Relaxed structures from a DFT study of Ni(tmeda)(C2H4)Cl adsorbed on Al/Ni-terminated NiAl(110)

They can include metastable forms and reference structures, such as a clean host or a free molecule. Learned potentials proposed many of the starting structures, and made any amorphous part.

A slab (Al56C8ClH20N2Ni57), relaxed in rev-vdW-DF2 with the first 56 atoms held:
144
Lattice="14.112 0 0 -4.704 11.6418 0 0 0 25" pbc="T T F"
Ni 0 0 6
Ni 7.056 0 6
Al 4.704 0.832 6
Al 11.76 0.832 6
Ni 2.352 1.663 6
Ni 9.408 1.663 6
Al 0 2.495 6
Al 7.056 2.495 6
Ni 4.704 3.326 6
Ni 11.76 3.326 6
Al 2.352 4.158 6
Al 9.408 4.158 6
Ni 0 4.989 6
Ni 7.056 4.989 6
Al -2.352 5.821 6
Al 4.704 5.821 6
Ni 2.352 6.652 6
Ni 9.408 6.652 6
Al 0 7.484 6
Al 7.056 7.484 6
Ni -2.352 8.316 6
Ni 4.704 8.316 6
Al 2.352 9.147 6
Al 9.408 9.147 6
Ni 0 9.979 6
Ni 7.056 9.979 6
Al -2.352 10.81 6
Al 4.704 10.81 6
Ni 3.528 0 8.037
Ni 10.584 0 8.037
Al 1.176 0.832 8.037
Al 8.232 0.832 8.037
Ni 5.88 1.663 8.037
Ni 12.936 1.663 8.037
Al 3.528 2.495 8.037
Al 10.584 2.495 8.037
Ni 1.176 3.326 8.037
Ni 8.232 3.326 8.037
Al -1.176 4.158 8.037
Al 5.88 4.158 8.037
Ni 3.528 4.989 8.037
Ni 10.584 4.989 8.037
Al 1.176 5.821 8.037
Al 8.232 5.821 8.037
Ni -1.176 6.652 8.037
Ni 5.88 6.652 8.037
Al 3.528 7.484 8.037
Al 10.584 7.484 8.037
Ni 1.176 8.316 8.037
Ni 8.232 8.316 8.037
Al -1.176 9.147 8.037
Al 5.88 9.147 8.037
Ni -3.528 9.979 8.037
Ni 3.528 9.979 8.037
Al 1.176 10.81 8.037
Al 8.232 10.81 8.037
Ni 7.06 0.004 10.037
Ni 2.361 1.676 10.048
Ni 9.4 1.656 10.041
Ni 7.047 4.988 10.045
Ni 9.408 6.642 10.045
Ni -2.359 8.318 10.035
Ni 4.707 8.316 10.035
Ni 0.013 9.973 10.022
Ni 7.044 9.975 10.03
Ni -0.002 0.015 10.088
Al 4.704 0.832 10.075
Al 11.763 0.834 10.103
Al -0.004 2.498 10.095
Al 7.055 2.5 10.06
Ni 4.687 3.323 10.067
Ni 11.757 3.311 10.068
Al 2.365 4.172 10.053
Al 9.402 4.152 10.069
Ni 0.035 5.001 10.051
Al -2.349 5.822 10.063
Al 4.703 5.824 10.069
Ni 2.336 6.644 10.058
Al 0.001 7.485 10.063
Al 7.057 7.482 10.069
Al 2.357 9.148 10.062
Al 9.396 9.139 10.058
Al -2.344 10.806 10.064
Al 4.699 10.807 10.065
Ni 5.894 1.674 11.979
Ni 8.207 3.322 11.997
Ni 1.203 3.459 11.978
Ni 3.502 5.026 11.991
Ni 10.578 4.986 11.989
Ni -1.148 6.687 11.984
Ni 5.883 6.656 11.995
Ni 1.166 8.314 11.976
Ni 8.228 8.293 11.998
Ni -3.55 9.957 11.973
Ni 3.521 9.981 11.995
Ni -1.156 11.629 11.988
Ni 5.841 11.616 11.994
Al 1.216 0.789 12.129
Ni 12.91 1.688 12.088
Al -1.18 4.225 12.099
Al 3.525 7.501 12.14
Al 8.222 0.83 12.209
Al 10.541 2.493 12.183
Al 5.865 4.167 12.197
Al 8.229 5.81 12.192
Al 10.591 7.475 12.188
Al 5.873 9.139 12.206
Al -1.182 9.159 12.178
Al 1.181 10.809 12.181
Al 8.198 10.765 12.155
Al 3.542 2.522 12.271
Al 1.175 5.88 12.643
Ni 1.896 2.119 13.963
Cl -0.338 1.719 14.312
H 3.734 6.365 14.621
H 4.238 1.041 14.674
H -1.057 5.901 14.735
N 1.056 6.031 14.877
H 5.97 6.133 14.851
H 0.14 7.929 14.87
H -0.222 4.339 15.012
H 2.256 4.314 15.042
H 1.911 7.986 14.964
C 3.588 1.808 15.102
H 4.073 2.773 15.292
C -0.233 5.407 15.269
C 1.021 7.447 15.314
C 2.14 5.275 15.577
C 3.488 5.986 15.628
H 2.128 0.382 15.845
C 2.426 1.431 15.78
C 5.852 5.763 15.881
N 4.567 5.085 16.019
H 6.668 5.056 16.09
H 3.442 6.866 16.313
H -0.383 5.514 16.358
H 0.957 7.503 16.415
H 1.951 2.098 16.508
H 1.785 5.058 16.602
H 5.949 6.629 16.575
C 4.407 4.571 17.374
H 3.498 3.961 17.463
H 5.264 3.927 17.619
H 4.359 5.388 18.131

A slab (Al56C8ClH20N2Ni57), relaxed in rev-vdW-DF2 with the first 56 atoms held:
144
Lattice="14.112 0 0 -4.704 11.6418 0 0 0 25" pbc="T T F"
Ni 0 0 6
Ni 7.056 0 6
Al 4.704 0.832 6
Al 11.76 0.832 6
Ni 2.352 1.663 6
Ni 9.408 1.663 6
Al 0 2.495 6
Al 7.056 2.495 6
Ni 4.704 3.326 6
Ni 11.76 3.326 6
Al 2.352 4.158 6
Al 9.408 4.158 6
Ni 0 4.989 6
Ni 7.056 4.989 6
Al -2.352 5.821 6
Al 4.704 5.821 6
Ni 2.352 6.652 6
Ni 9.408 6.652 6
Al 0 7.484 6
Al 7.056 7.484 6
Ni -2.352 8.316 6
Ni 4.704 8.316 6
Al 2.352 9.147 6
Al 9.408 9.147 6
Ni 0 9.979 6
Ni 7.056 9.979 6
Al -2.352 10.81 6
Al 4.704 10.81 6
Ni 3.528 0 8.037
Ni 10.584 0 8.037
Al 1.176 0.832 8.037
Al 8.232 0.832 8.037
Ni 5.88 1.663 8.037
Ni 12.936 1.663 8.037
Al 3.528 2.495 8.037
Al 10.584 2.495 8.037
Ni 1.176 3.326 8.037
Ni 8.232 3.326 8.037
Al -1.176 4.158 8.037
Al 5.88 4.158 8.037
Ni 3.528 4.989 8.037
Ni 10.584 4.989 8.037
Al 1.176 5.821 8.037
Al 8.232 5.821 8.037
Ni -1.176 6.652 8.037
Ni 5.88 6.652 8.037
Al 3.528 7.484 8.037
Al 10.584 7.484 8.037
Ni 1.176 8.316 8.037
Ni 8.232 8.316 8.037
Al -1.176 9.147 8.037
Al 5.88 9.147 8.037
Ni -3.528 9.979 8.037
Ni 3.528 9.979 8.037
Al 1.176 10.81 8.037
Al 8.232 10.81 8.037
Ni 9.415 1.665 10.04
Ni 4.707 3.33 10.04
Ni 11.755 3.322 10.031
Ni 0.018 5.005 10.041
Ni 7.063 4.997 10.034
Ni 9.409 6.649 10.048
Ni -2.361 8.296 10.023
Ni 4.7 8.326 10.039
Ni 0.009 9.981 10.03
Ni 7.054 9.983 10.046
Al -2.371 10.792 10.049
Ni 0.003 0.003 10.069
Al 4.722 0.845 10.067
Al 11.761 0.829 10.07
Ni 2.342 1.652 10.108
Al 0.001 2.497 10.067
Al 7.059 2.495 10.083
Al 2.358 4.162 10.054
Al 9.409 4.157 10.07
Al -2.348 5.815 10.069
Al 4.706 5.83 10.063
Ni 2.335 6.643 10.059
Al 0.003 7.486 10.069
Al 7.054 7.488 10.069
Al 2.346 9.148 10.072
Al 9.392 9.139 10.054
Al 4.701 10.812 10.078
Ni 2.347 11.638 10.06
Ni -1.169 11.6 11.916
Ni 10.591 0.003 11.998
Ni 12.947 1.661 11.989
Ni 8.245 3.336 11.998
Ni 1.195 3.369 11.961
Ni 3.502 5.006 11.975
Ni 10.59 4.989 11.994
Ni -1.142 6.646 11.985
Ni 5.883 6.664 11.992
Ni 1.161 8.302 11.997
Ni 8.23 8.312 11.996
Ni -3.566 9.95 11.957
Ni 3.498 9.987 12.005
Ni 5.9 1.658 12.051
Al -1.169 4.15 12.128
Al 3.522 7.499 12.146
Al 8.255 0.837 12.172
Al 3.554 2.535 12.195
Al 10.594 2.498 12.203
Al 5.884 4.177 12.159
Al 8.236 5.821 12.193
Al 10.598 7.476 12.194
Al -1.189 9.132 12.159
Al 5.869 9.154 12.2
Al 8.224 10.807 12.204
Al 1.177 0.843 12.345
Al 1.142 10.82 12.261
Al 1.189 5.819 12.613
Ni 4.349 0.976 13.928
Cl 2.067 0.809 14.528
H 3.802 6.191 14.569
H -1.018 5.513 14.735
H 6.022 5.996 14.828
H 6.426 2.314 14.85
H -0.061 4.005 14.901
H 2.389 4.137 14.947
N 1.084 5.792 14.853
H 0.023 7.61 14.959
H 1.787 7.799 15.019
H 6.636 0.506 15.149
C 5.965 1.37 15.147
C -0.148 5.053 15.225
C 0.95 7.178 15.362
C 2.224 5.071 15.51
C 3.53 5.852 15.583
C 4.779 1.352 15.871
C 5.896 5.72 15.886
H 4.271 2.287 16.114
N 4.628 5.021 16.069
H 6.728 5.06 16.175
H 3.416 6.761 16.22
H -0.286 5.083 16.32
H 4.471 0.468 16.436
H 1.889 4.801 16.528
H 5.959 6.651 16.495
H 0.91 7.179 16.466
C 4.465 4.644 17.469
H 3.566 4.031 17.615
H 5.33 4.045 17.785
H 4.395 5.534 18.137

A slab (Al56C8ClH20N2Ni57), relaxed in rev-vdW-DF2 with the first 56 atoms held:
144
Lattice="14.112 0 0 -4.704 11.6418 0 0 0 25" pbc="T T F"
Ni 0 0 6
Ni 7.056 0 6
Al 4.704 0.832 6
Al 11.76 0.832 6
Ni 2.352 1.663 6
Ni 9.408 1.663 6
Al 0 2.495 6
Al 7.056 2.495 6
Ni 4.704 3.326 6
Ni 11.76 3.326 6
Al 2.352 4.158 6
Al 9.408 4.158 6
Ni 0 4.989 6
Ni 7.056 4.989 6
Al -2.352 5.821 6
Al 4.704 5.821 6
Ni 2.352 6.652 6
Ni 9.408 6.652 6
Al 0 7.484 6
Al 7.056 7.484 6
Ni -2.352 8.316 6
Ni 4.704 8.316 6
Al 2.352 9.147 6
Al 9.408 9.147 6
Ni 0 9.979 6
Ni 7.056 9.979 6
Al -2.352 10.81 6
Al 4.704 10.81 6
Ni 3.528 0 8.037
Ni 10.584 0 8.037
Al 1.176 0.832 8.037
Al 8.232 0.832 8.037
Ni 5.88 1.663 8.037
Ni 12.936 1.663 8.037
Al 3.528 2.495 8.037
Al 10.584 2.495 8.037
Ni 1.176 3.326 8.037
Ni 8.232 3.326 8.037
Al -1.176 4.158 8.037
Al 5.88 4.158 8.037
Ni 3.528 4.989 8.037
Ni 10.584 4.989 8.037
Al 1.176 5.821 8.037
Al 8.232 5.821 8.037
Ni -1.176 6.652 8.037
Ni 5.88 6.652 8.037
Al 3.528 7.484 8.037
Al 10.584 7.484 8.037
Ni 1.176 8.316 8.037
Ni 8.232 8.316 8.037
Al -1.176 9.147 8.037
Al 5.88 9.147 8.037
Ni -3.528 9.979 8.037
Ni 3.528 9.979 8.037
Al 1.176 10.81 8.037
Al 8.232 10.81 8.037
Ni 0.006 0.004 10.031
Ni 2.35 1.659 10.034
Ni 4.716 3.318 10.049
Ni 11.771 3.329 10.029
Ni 0.002 4.989 10.045
Ni 7.054 5 10.021
Ni 2.345 6.65 10.029
Ni 9.408 6.652 10.036
Ni -2.356 8.31 10.037
Ni 7.044 9.965 10.04
Ni 7.057 0.004 10.065
Al 4.713 0.831 10.086
Al 11.764 0.835 10.051
Ni 9.388 1.646 10.114
Al 0.004 2.497 10.067
Al 7.056 2.491 10.098
Al 2.356 4.156 10.07
Al 9.417 4.16 10.054
Al -2.35 5.82 10.07
Al 4.703 5.823 10.063
Al -0.007 7.481 10.062
Al 7.051 7.489 10.065
Ni 4.714 8.339 10.065
Al 9.408 9.146 10.062
Al 2.353 9.151 10.08
Ni 0.008 9.986 10.063
Al -2.36 10.8 10.05
Al 4.696 10.803 10.087
Ni 5.898 1.64 12.047
Ni 12.94 1.661 11.986
Ni 1.171 3.323 11.994
Ni 8.277 3.372 11.97
Ni 3.54 4.985 11.995
Ni 10.584 4.991 11.991
Ni -1.178 6.642 11.997
Ni 5.889 6.679 11.98
Ni 1.155 8.276 11.985
Ni 8.215 8.317 11.975
Ni -3.529 9.976 11.988
Ni 3.537 9.996 12.032
Ni -1.234 11.625 11.961
Ni 5.907 11.622 11.962
Al 3.519 2.501 12.149
Al 3.529 7.473 12.118
Al 8.242 10.814 12.124
Al 1.163 0.832 12.198
Al 10.629 2.503 12.17
Al -1.175 4.155 12.197
Al 5.895 4.173 12.16
Al 1.181 5.806 12.195
Al 8.233 5.836 12.186
Al 10.575 7.484 12.189
Al -1.196 9.127 12.177
Al 1.147 10.766 12.218
Al 8.263 0.829 12.36
Al 5.89 9.154 12.557
Ni 6.683 0.096 14.227
H 4.002 0.436 14.319
H 3.47 8.739 14.391
Cl 8.6 1.442 14.649
H 5.534 2.403 14.664
H 1.207 8.553 14.696
H 8.163 9.313 14.718
N 6.052 9.131 14.816
H 7.021 7.265 14.929
H 4.864 10.859 14.912
H 7.275 10.862 14.886
H 5.253 7.158 14.964
C 4.784 0.417 15.082
C 7.311 9.81 15.204
C 5.612 1.507 15.287
C 6.112 7.74 15.321
C 3.616 9.161 15.4
C 4.938 9.902 15.445
C 1.294 9.023 15.689
N 2.417 9.986 15.678
H 0.348 9.522 15.918
H -0.077 11.329 15.877
H 3.627 8.317 16.12
H 6.166 1.634 16.22
H 7.437 9.768 16.301
H 6.139 7.735 16.426
H 1.47 8.233 16.446
H 5.225 10.118 16.493
C 2.535 10.618 17.005
H 3.32 11.385 16.99
H 1.585 11.099 17.269
H 2.771 9.864 17.783

A slab (Al56C8ClH20N2Ni57), relaxed in rev-vdW-DF2 with the first 56 atoms held:
144
Lattice="14.112 0 0 -4.704 11.6418 0 0 0 25" pbc="T T F"
Ni 0 0 6
Ni 7.056 0 6
Al 4.704 0.832 6
Al 11.76 0.832 6
Ni 2.352 1.663 6
Ni 9.408 1.663 6
Al 0 2.495 6
Al 7.056 2.495 6
Ni 4.704 3.326 6
Ni 11.76 3.326 6
Al 2.352 4.158 6
Al 9.408 4.158 6
Ni 0 4.989 6
Ni 7.056 4.989 6
Al -2.352 5.821 6
Al 4.704 5.821 6
Ni 2.352 6.652 6
Ni 9.408 6.652 6
Al 0 7.484 6
Al 7.056 7.484 6
Ni -2.352 8.316 6
Ni 4.704 8.316 6
Al 2.352 9.147 6
Al 9.408 9.147 6
Ni 0 9.979 6
Ni 7.056 9.979 6
Al -2.352 10.81 6
Al 4.704 10.81 6
Ni 3.528 0 8.037
Ni 10.584 0 8.037
Al 1.176 0.832 8.037
Al 8.232 0.832 8.037
Ni 5.88 1.663 8.037
Ni 12.936 1.663 8.037
Al 3.528 2.495 8.037
Al 10.584 2.495 8.037
Ni 1.176 3.326 8.037
Ni 8.232 3.326 8.037
Al -1.176 4.158 8.037
Al 5.88 4.158 8.037
Ni 3.528 4.989 8.037
Ni 10.584 4.989 8.037
Al 1.176 5.821 8.037
Al 8.232 5.821 8.037
Ni -1.176 6.652 8.037
Ni 5.88 6.652 8.037
Al 3.528 7.484 8.037
Al 10.584 7.484 8.037
Ni 1.176 8.316 8.037
Ni 8.232 8.316 8.037
Al -1.176 9.147 8.037
Al 5.88 9.147 8.037
Ni -3.528 9.979 8.037
Ni 3.528 9.979 8.037
Al 1.176 10.81 8.037
Al 8.232 10.81 8.037
Ni 9.415 1.665 10.04
Ni 4.707 3.33 10.04
Ni 11.755 3.321 10.031
Ni 0.018 5.005 10.041
Ni 7.063 4.997 10.034
Ni 9.408 6.649 10.048
Ni -2.362 8.296 10.023
Ni 4.7 8.326 10.039
Ni 0.009 9.981 10.03
Ni 7.053 9.983 10.047
Al -2.372 10.791 10.047
Ni 0.002 0.003 10.069
Al 4.721 0.845 10.068
Al 11.761 0.829 10.07
Ni 2.342 1.652 10.109
Al 0.001 2.497 10.068
Al 7.059 2.495 10.082
Al 2.358 4.162 10.055
Al 9.409 4.157 10.07
Al -2.348 5.815 10.069
Al 4.706 5.83 10.064
Ni 2.335 6.643 10.06
Al 0.003 7.485 10.069
Al 7.053 7.488 10.069
Al 2.346 9.148 10.071
Al 9.392 9.139 10.054
Al 4.701 10.812 10.078
Ni 2.346 11.638 10.061
Ni -1.173 11.598 11.914
Ni 10.592 0.003 11.998
Ni 5.903 1.66 12.049
Ni 12.947 1.66 11.989
Ni 8.246 3.336 11.997
Ni 1.196 3.37 11.963
Ni 3.502 5.005 11.976
Ni 10.59 4.989 11.994
Ni -1.143 6.646 11.984
Ni 5.883 6.663 11.993
Ni 1.161 8.303 11.997
Ni 8.23 8.312 11.996
Ni -3.566 9.951 11.957
Ni 3.497 9.987 12.005
Al -1.168 4.149 12.129
Al 3.523 7.499 12.147
Al 8.257 0.837 12.171
Al 3.556 2.533 12.198
Al 10.594 2.497 12.203
Al 5.885 4.176 12.158
Al 8.236 5.821 12.194
Al 10.598 7.477 12.194
Al -1.19 9.131 12.16
Al 5.869 9.154 12.2
Al 8.225 10.807 12.204
Al 1.177 0.844 12.347
Al 1.141 10.822 12.262
Al 1.188 5.819 12.614
Ni 4.358 0.959 13.927
Cl 2.073 0.818 14.528
H 3.81 6.109 14.566
H -1.032 5.586 14.728
H 6.452 2.256 14.855
H -0.12 4.051 14.909
N 1.077 5.803 14.853
H 6.022 5.866 14.853
H 2.329 4.108 14.957
H 0.071 7.653 14.951
H 1.84 7.789 15.015
H 6.643 0.444 15.141
C 5.981 1.315 15.148
C -0.178 5.104 15.225
C 0.983 7.195 15.357
C 2.193 5.051 15.514
C 3.523 5.793 15.584
C 4.796 1.305 15.874
C 5.881 5.6 15.912
H 4.299 2.244 16.123
N 4.593 4.937 16.089
H 6.692 4.921 16.212
H 3.432 6.714 16.207
H -0.319 5.146 16.32
H 4.479 0.419 16.432
H 1.85 4.797 16.534
H 5.963 6.533 16.515
H 0.94 7.199 16.461
C 4.406 4.58 17.491
H 3.493 3.987 17.633
H 5.256 3.967 17.824
H 4.347 5.478 18.148
